Relaxed structures from a DFT study of one Mo atom on free-standing pristine monolayer 1T-SnS2

They can include metastable forms and reference structures, such as a clean host or a free molecule. Learned potentials proposed many of the starting structures, and made any amorphous part.

A slab (MoS32Sn16, net moment 2 μB), relaxed in r2SCAN+rVV10:
49
Lattice="14.6204 0 0 -7.3102 12.6617 0 0 0 17" pbc="T T F"
S 1.035 2.711 6.744
S 11.753 2.711 6.744
S 6.395 11.992 6.743
S 4.587 2.632 6.912
S 8.201 2.633 6.912
S -0.916 5.819 6.935
S 2.744 5.825 6.912
S 6.395 5.804 6.904
S 10.045 5.825 6.912
S -2.742 8.97 6.933
S 0.91 8.97 6.933
S 4.551 8.955 6.911
S 8.238 8.955 6.912
S -4.558 12.128 6.934
S -0.916 12.133 6.933
S 2.726 12.128 6.934
Sn 13.704 1.584 7.635
Sn 2.792 1.586 8.379
Sn 6.394 1.577 8.394
Sn 9.996 1.586 8.378
Sn 0.94 4.794 8.379
Sn 4.575 4.754 8.379
Sn 8.214 4.754 8.379
Sn 11.849 4.794 8.379
Sn -4.565 7.918 8.395
Sn -0.916 7.93 8.411
Sn 2.734 7.918 8.394
Sn 6.395 7.905 8.379
Sn 4.542 11.033 8.378
Sn 8.247 11.033 8.379
Sn -2.729 11.072 8.411
Sn 0.898 11.072 8.411
S 2.733 3.69 9.845
S 6.394 3.692 9.846
S 10.056 3.69 9.845
S 4.565 6.86 9.846
S 8.224 6.861 9.847
S 6.394 10.033 9.845
S 4.596 0.531 9.872
S 8.193 0.531 9.872
S -2.76 6.883 9.873
S 0.929 6.883 9.872
S -4.559 9.999 9.873
S -0.916 10.025 9.887
S 2.728 9.998 9.872
S 1.073 0.436 10.042
S 11.716 0.436 10.042
S -0.916 3.879 10.042
Mo 13.704 1.583 10.256

A slab (MoS32Sn16, net moment 4 μB), relaxed in r2SCAN+rVV10:
49
Lattice="14.6204 0 0 -7.3102 12.6617 0 0 0 17" pbc="T T F"
S 0.945 2.687 6.323
S 4.644 2.683 6.347
S 8.219 2.684 6.346
S 11.919 2.687 6.322
S 6.432 5.78 6.346
S 4.579 8.982 6.322
S 8.284 8.982 6.322
S -4.513 12.14 6.323
S 2.756 12.14 6.322
S 6.432 12.157 6.322
S -0.878 5.811 6.364
S 2.781 5.823 6.359
S 10.083 5.824 6.359
S -2.719 8.999 6.364
S 0.962 8.999 6.364
S -0.879 12.162 6.359
Sn -0.879 1.652 7.72
Sn -6.32 11.078 7.72
Sn 4.564 11.078 7.718
Sn 2.837 1.64 7.781
Sn 6.432 1.599 7.842
Sn 10.026 1.64 7.78
Sn -2.711 4.78 7.825
Sn 0.953 4.78 7.826
Sn 4.599 4.774 7.842
Sn 8.265 4.774 7.842
Sn -4.528 7.928 7.825
Sn -0.878 7.936 7.83
Sn 2.771 7.928 7.825
Sn 6.432 7.866 7.78
Sn -2.696 11.101 7.826
Sn 0.939 11.101 7.825
S 0.881 0.511 9.316
S 4.627 0.532 9.3
S 8.236 0.532 9.3
S 11.984 0.51 9.315
S -0.879 3.695 9.274
S 2.772 3.745 9.3
S 6.432 3.716 9.298
S 10.091 3.744 9.3
S -2.717 6.875 9.297
S 0.96 6.875 9.297
S 4.577 6.87 9.3
S 8.286 6.87 9.3
S -4.552 10.057 9.275
S -0.878 10.059 9.297
S 2.795 10.057 9.274
S 6.432 10.126 9.315
Mo 6.432 12.157 10.678

A slab (MoS32Sn16), relaxed in r2SCAN+rVV10:
49
Lattice="14.6204 0 0 -7.3102 12.6617 0 0 0 17" pbc="T T F"
S 0.931 2.689 6.781
S 11.703 2.686 6.825
S -0.938 5.796 6.812
S 2.745 5.801 6.837
S 8.302 8.824 6.78
S -2.706 8.948 6.799
S 4.533 8.928 6.781
S 0.908 8.993 6.812
S -4.405 12.139 6.78
S 2.611 12.262 6.825
S 4.527 2.654 6.925
S 6.362 5.831 6.925
S 10.032 5.76 6.859
S 6.664 11.979 6.906
S -0.886 12.172 6.86
S 8.168 2.67 6.964
Sn -0.974 1.849 8.055
Sn -6.107 10.912 8.113
Sn 4.308 10.997 8.055
Sn 0.908 4.797 8.292
Sn 11.85 4.796 8.328
Sn -4.52 7.854 8.29
Sn -0.914 7.913 8.261
Sn 2.696 7.894 8.292
Sn -2.666 11.066 8.29
Sn 0.857 11.08 8.329
Sn 2.702 1.564 8.378
Sn 6.336 1.602 8.408
Sn 4.54 4.765 8.382
Sn 8.177 4.79 8.408
Sn 6.393 7.957 8.378
Sn 9.953 1.639 8.466
Mo 6.11 12.299 9.444
S -0.92 3.775 9.737
S -4.443 9.951 9.725
S 2.667 9.987 9.738
S 4.551 0.487 9.828
S 2.684 3.724 9.803
S -2.719 6.86 9.783
S 0.893 6.87 9.759
S 4.513 6.892 9.803
S 8.25 6.894 9.827
S -0.904 10.003 9.783
S 1.104 0.207 9.888
S 8.138 0.502 9.86
S 6.349 3.72 9.865
S 10.031 3.78 9.86
S 6.77 10.019 9.888
S 11.615 0.68 10.22

A slab (MoS32Sn16, net moment 2 μB), relaxed in r2SCAN+rVV10:
49
Lattice="14.6204 0 0 -7.3102 12.6617 0 0 0 17" pbc="T T F"
S 5.92 12.408 6.058
S 11.454 2.664 7.635
S 2.506 12.489 7.635
Mo 12.153 0.369 7.736
S -0.843 5.794 7.813
S 0.958 8.911 7.813
S 1.048 2.641 7.878
S 4.569 2.617 7.913
S 8.102 2.708 7.935
S 2.784 5.779 7.88
S 6.415 5.814 7.913
S 10.002 5.83 7.855
S 4.633 8.851 7.877
S -2.735 8.965 7.885
S -0.962 12.164 7.855
S 8.228 9.042 7.982
S -4.63 12.094 7.983
Sn 11.905 4.698 9.233
Sn 0.97 11.082 9.233
Sn 0.96 4.737 9.311
Sn -0.86 7.882 9.284
Sn 2.774 7.879 9.312
Sn -0.738 1.527 9.413
Sn 2.786 1.596 9.383
Sn 6.354 1.594 9.393
Sn 4.58 4.742 9.408
Sn 8.192 4.78 9.393
Sn -4.508 7.849 9.357
Sn 6.407 7.868 9.383
Sn 4.704 10.955 9.412
Sn -2.655 11.058 9.357
Sn 9.858 1.695 9.468
Sn -6.188 10.958 9.635
S -0.871 3.614 10.733
S 2.832 10.026 10.733
S 8.134 0.511 10.835
S 11.683 0.64 10.779
S 10.02 3.78 10.835
S -2.66 6.786 10.755
S 0.938 6.844 10.781
S -0.81 9.99 10.755
S 0.95 0.485 10.917
S 4.551 0.491 10.852
S 2.733 3.679 10.859
S 6.38 3.702 10.886
S 4.577 6.873 10.858
S 8.246 6.892 10.852
S -4.389 9.92 10.942
S 6.451 10.014 10.916

A slab (MoS32Sn16, net moment 4 μB), relaxed in r2SCAN+rVV10:
49
Lattice="14.6204 0 0 -7.3102 12.6617 0 0 0 17" pbc="T T F"
Sn -0.859 1.527 6.232
S 4.556 2.621 7.808
S 8.221 2.611 7.779
S 11.945 2.594 7.804
S 2.743 5.824 7.806
S 6.386 5.806 7.791
S 10.067 5.815 7.78
S -0.939 5.88 7.757
S 4.55 8.949 7.814
S -2.752 8.978 7.801
S 0.912 8.967 7.798
S 8.227 8.976 7.817
S -4.576 12.136 7.809
S -0.929 12.13 7.801
S 2.67 12.119 7.766
S 0.858 2.611 7.863
S 6.386 12.18 7.878
Sn 8.234 4.736 9.239
Sn 2.787 1.544 9.323
Sn 10.004 1.52 9.258
Sn 6.395 1.577 9.262
Mo 13.707 1.575 9.342
Sn 4.567 4.745 9.267
Sn -2.715 4.815 9.253
Sn 0.901 4.825 9.295
Sn -0.919 7.937 9.258
Sn 2.737 7.91 9.277
Sn 6.393 7.903 9.273
Sn 10.051 7.909 9.266
Sn -6.346 11.047 9.335
Sn 4.494 11.039 9.312
Sn -2.738 11.072 9.274
Sn 0.89 11.066 9.26
S 11.933 0.572 10.627
S -0.928 3.612 10.616
S 8.203 0.512 10.739
S 0.859 0.557 10.669
S 2.764 3.67 10.724
S 6.407 3.686 10.713
S 10.092 3.659 10.664
S 4.567 6.849 10.737
S 8.231 6.841 10.718
S -2.741 6.878 10.738
S -0.913 10.017 10.74
S 6.419 9.992 10.737
S 4.595 0.516 10.763
S 0.908 6.905 10.755
S -4.548 9.996 10.768
S 2.693 9.994 10.762

A slab (MoS32Sn16), relaxed in r2SCAN+rVV10:
49
Lattice="14.6204 0 0 -7.3102 12.6617 0 0 0 17" pbc="T T F"
S 1.086 2.687 6.825
S 11.857 2.69 6.781
S -0.894 5.797 6.814
S 10.044 5.802 6.839
S 4.487 8.824 6.781
S 0.875 8.948 6.801
S 8.256 8.927 6.782
S -2.739 8.992 6.814
S 2.573 12.139 6.781
S -4.442 12.262 6.825
S 8.261 2.654 6.926
S 2.757 5.76 6.861
S 6.427 5.831 6.926
S 6.125 11.979 6.905
S -0.945 12.172 6.861
S 4.621 2.67 6.964
Sn -0.858 1.85 8.054
Sn 4.277 10.912 8.113
Sn -6.139 10.997 8.056
Sn -2.74 4.797 8.294
Sn 0.939 4.796 8.33
Sn -4.528 7.894 8.294
Sn -0.918 7.913 8.264
Sn 2.688 7.855 8.291
Sn -2.688 11.08 8.33
Sn 0.834 11.066 8.291
Sn 6.452 1.602 8.409
Sn 10.086 1.564 8.379
Sn 4.612 4.791 8.409
Sn 8.249 4.765 8.383
Sn 6.395 7.957 8.379
Sn 2.835 1.639 8.466
Mo 6.679 12.3 9.443
S -0.912 3.775 9.739
S -4.498 9.988 9.739
S 2.613 9.952 9.726
S 8.238 0.487 9.828
S 10.104 3.724 9.804
S -2.725 6.87 9.762
S 0.888 6.86 9.785
S 4.539 6.894 9.829
S 8.276 6.892 9.804
S -0.927 10.004 9.785
S 11.685 0.207 9.888
S 4.65 0.502 9.86
S 6.439 3.72 9.866
S 2.758 3.78 9.86
S 6.021 10.019 9.888
S 1.174 0.68 10.219

A slab (MoS32Sn16, net moment 2 μB), relaxed in r2SCAN+rVV10:
49
Lattice="14.6204 0 0 -7.3102 12.6617 0 0 0 17" pbc="T T F"
S 1.022 2.706 6.182
S 11.713 2.742 6.168
S 4.564 8.841 6.18
S 2.568 12.225 6.169
S -0.961 5.844 6.257
S 2.734 5.807 6.28
S 9.983 5.852 6.346
S 0.854 8.99 6.257
S -0.991 12.168 6.347
S 8.222 2.638 6.401
S 4.569 2.652 6.368
S 6.383 5.793 6.367
S 8.215 8.933 6.393
S -2.826 9.018 6.386
S -4.544 12.159 6.396
S 7.494 11.504 6.692
Sn -0.983 1.84 7.371
Sn 4.312 11.01 7.372
Sn 0.895 4.798 7.706
Sn 11.817 4.818 7.734
Sn -0.963 7.941 7.75
Sn 2.689 7.904 7.705
Sn 0.822 11.097 7.735
Sn 2.75 1.549 7.781
Sn 6.384 1.602 7.846
Sn 8.201 4.748 7.846
Sn 4.554 4.756 7.818
Sn 6.43 7.922 7.778
Sn 10.067 1.574 7.88
Sn 9.978 7.939 7.852
Sn -2.8 11.129 7.855
Mo 6.533 12.056 8.516
S -0.937 3.672 9.085
S 2.748 10.054 9.084
S 2.671 3.707 9.221
S -2.748 6.842 9.242
S 0.883 6.877 9.199
S 4.523 6.912 9.219
S -0.903 10.037 9.243
S 8.199 0.502 9.27
S 4.54 0.569 9.336
S 6.36 3.714 9.313
S 10.061 3.727 9.27
S 8.173 6.863 9.334
S 11.783 0.583 9.444
S -4.304 9.869 9.511
S 0.878 0.587 9.662
S 6.33 10.027 9.662
Sn -6.148 10.937 10.832

A slab (MoS32Sn16), relaxed in r2SCAN+rVV10:
49
Lattice="14.6204 0 0 -7.3102 12.6617 0 0 0 17" pbc="T T F"
S 4.615 2.664 6.239
S 11.856 2.661 6.235
S 6.397 5.751 6.24
S 2.709 12.144 6.235
S 8.22 2.641 6.26
S 0.886 2.657 6.266
S -0.924 5.817 6.284
S 2.737 5.807 6.263
S 10.05 5.781 6.261
S -2.786 8.995 6.335
S 0.899 8.972 6.285
S 4.535 8.981 6.267
S -0.894 12.148 6.261
S 6.449 12.103 6.327
S 8.236 9.042 6.374
S -4.627 12.086 6.374
Sn 2.815 1.617 7.692
Sn 6.419 1.594 7.74
Sn 10.046 1.586 7.726
Sn 13.653 1.608 7.667
Sn -2.743 4.749 7.736
Sn 4.569 4.748 7.722
Sn 8.226 4.724 7.74
Sn 0.913 4.751 7.728
Sn 6.402 7.833 7.693
Sn 10.022 7.846 7.741
Sn 2.736 7.912 7.73
Sn -2.696 11.139 7.742
Sn 0.912 11.08 7.737
Sn 4.519 11.112 7.668
Mo 8.22 11.081 7.654
Sn -0.927 7.922 7.761
S 0.921 0.472 9.123
S 6.447 10.043 9.125
S 4.643 0.546 9.236
S 8.237 0.528 9.199
S 11.886 0.525 9.189
S -0.92 3.678 9.186
S 2.757 3.707 9.189
S 6.396 3.693 9.201
S 10.058 3.681 9.198
S -2.762 6.846 9.22
S 4.563 6.837 9.189
S 8.247 6.789 9.235
S 0.922 6.854 9.208
S -0.912 10.047 9.22
S 2.75 10.036 9.187
S -4.638 10.064 9.195
Sn 8.156 11.116 10.765

A slab (MoS32Sn16, net moment 2 μB), relaxed in r2SCAN+rVV10:
49
Lattice="14.6204 0 0 -7.3102 12.6617 0 0 0 17" pbc="T T F"
S 0.91 2.736 6.372
S -4.485 12.085 6.369
S 6.31 12.088 6.372
S -0.941 5.782 6.643
S 2.765 5.782 6.645
S -2.776 8.958 6.643
S 0.912 8.969 6.611
S 4.599 8.959 6.646
S -0.922 12.169 6.643
S 2.746 12.168 6.644
S 8.22 2.665 6.694
S 6.415 5.793 6.696
S 10.026 5.794 6.694
Mo 0.912 0.529 6.844
S 4.463 2.579 6.871
S 11.976 2.582 6.864
S 8.221 9.091 6.872
Sn 6.381 1.621 8.137
Sn 10.064 1.622 8.134
Sn 4.591 4.719 8.139
Sn 11.851 4.717 8.134
Sn 0.911 4.759 8.062
Sn -0.921 7.912 8.078
Sn 2.743 7.912 8.08
Sn 6.432 7.909 8.14
Sn 10.011 7.908 8.137
Sn -2.735 11.075 8.059
Sn 0.911 11.086 8.079
Sn 4.558 11.076 8.063
Sn 8.222 4.75 8.192
Sn -0.772 1.501 8.847
Sn 2.606 1.505 8.838
Sn -6.397 11.234 8.836
S 0.911 6.862 9.533
S -0.914 10.023 9.531
S 2.736 10.024 9.533
S 8.224 0.524 9.567
S -2.738 6.86 9.567
S 4.561 6.862 9.57
S 4.634 0.409 9.706
S 11.813 0.411 9.704
S 6.401 3.698 9.66
S 10.043 3.698 9.659
S -0.846 3.808 9.704
S 2.669 3.81 9.706
S 8.222 6.853 9.66
S -4.434 10.027 9.706
S 6.259 10.029 9.707
S 0.914 0.527 10.631

A slab (MoS32Sn16, net moment 2 μB), relaxed in r2SCAN+rVV10:
49
Lattice="14.6204 0 0 -7.3102 12.6617 0 0 0 17" pbc="T T F"
S 6.389 12.144 6.37
S 1.041 2.647 7.296
S 11.739 2.648 7.296
S -0.92 5.825 7.342
S 4.632 8.866 7.296
S 8.148 8.866 7.296
S -2.741 8.977 7.342
S 0.9 8.977 7.342
S -4.512 12.264 7.295
S 2.67 12.264 7.295
S 2.738 5.812 7.434
S 10.042 5.813 7.433
S -0.921 12.152 7.431
S 4.564 2.652 7.467
S 8.216 2.651 7.468
S 6.39 5.813 7.467
Sn 13.7 1.432 8.156
Sn 4.697 11.169 8.165
Sn 8.08 11.17 8.163
Sn -0.92 7.926 8.811
Sn 2.744 1.601 8.938
Sn 6.39 1.589 8.92
Sn 10.038 1.599 8.939
Sn -2.707 4.768 8.867
Sn 0.866 4.768 8.867
Sn 4.557 4.763 8.921
Sn 8.223 4.763 8.921
Sn 6.39 7.915 8.938
Sn -4.549 7.957 8.865
Sn 2.708 7.956 8.865
Sn -2.762 11.054 8.864
Sn 0.921 11.055 8.864
S -0.921 3.592 10.136
S -4.678 10.096 10.132
S 2.837 10.096 10.131
Mo 6.39 12.147 10.157
S -2.727 6.885 10.308
S 0.886 6.885 10.308
S -0.92 10.012 10.307
S 4.556 0.507 10.355
S 8.223 0.506 10.355
S 2.703 3.716 10.357
S 6.39 3.705 10.388
S 10.077 3.716 10.357
S 4.537 6.894 10.356
S 8.243 6.893 10.356
S 0.993 0.588 10.629
S 11.786 0.589 10.63
S 6.391 9.939 10.629

A slab (MoS32Sn16, net moment 2 μB), relaxed in r2SCAN+rVV10:
49
Lattice="14.6204 0 0 -7.3102 12.6617 0 0 0 17" pbc="T T F"
S 6.388 12.127 6.607
S 1.065 2.827 7.225
S 11.731 2.826 7.227
S 8.312 8.749 7.226
S 4.482 8.758 7.241
S -4.333 12.169 7.225
S 2.516 12.164 7.242
S -0.911 5.832 7.406
S 2.749 5.805 7.401
S 10.049 5.802 7.397
S -2.715 8.956 7.404
S 0.895 8.958 7.412
S -0.909 12.141 7.398
S 4.572 2.641 7.45
S 8.225 2.639 7.45
S 6.397 5.804 7.451
Sn -0.911 2.044 8.461
Sn -5.997 10.851 8.464
Sn 4.179 10.852 8.502
Mo 6.403 12.14 8.721
Sn 2.696 1.557 8.862
Sn 6.399 1.596 8.919
Sn 10.101 1.557 8.865
Sn 4.581 4.744 8.92
Sn 8.216 4.744 8.918
Sn 0.96 4.813 8.862
Sn 11.837 4.813 8.86
Sn 2.711 7.845 8.868
Sn 10.087 7.845 8.859
Sn -0.912 7.915 8.872
Sn 6.398 7.969 8.864
Sn -2.662 11.087 8.858
Sn 0.839 11.088 8.867
S 0.901 0.52 10.248
S -0.912 3.703 10.25
S -4.558 10.02 10.249
S 4.553 0.514 10.332
S 8.243 0.516 10.338
S 11.9 0.523 10.252
S 2.722 3.685 10.334
S 10.075 3.687 10.334
S 4.569 6.882 10.338
S 8.23 6.883 10.333
S 2.727 10.016 10.269
S 6.401 10.043 10.251
S 6.399 3.695 10.393
S -2.728 6.867 10.368
S 0.901 6.865 10.372
S -0.915 10.011 10.37
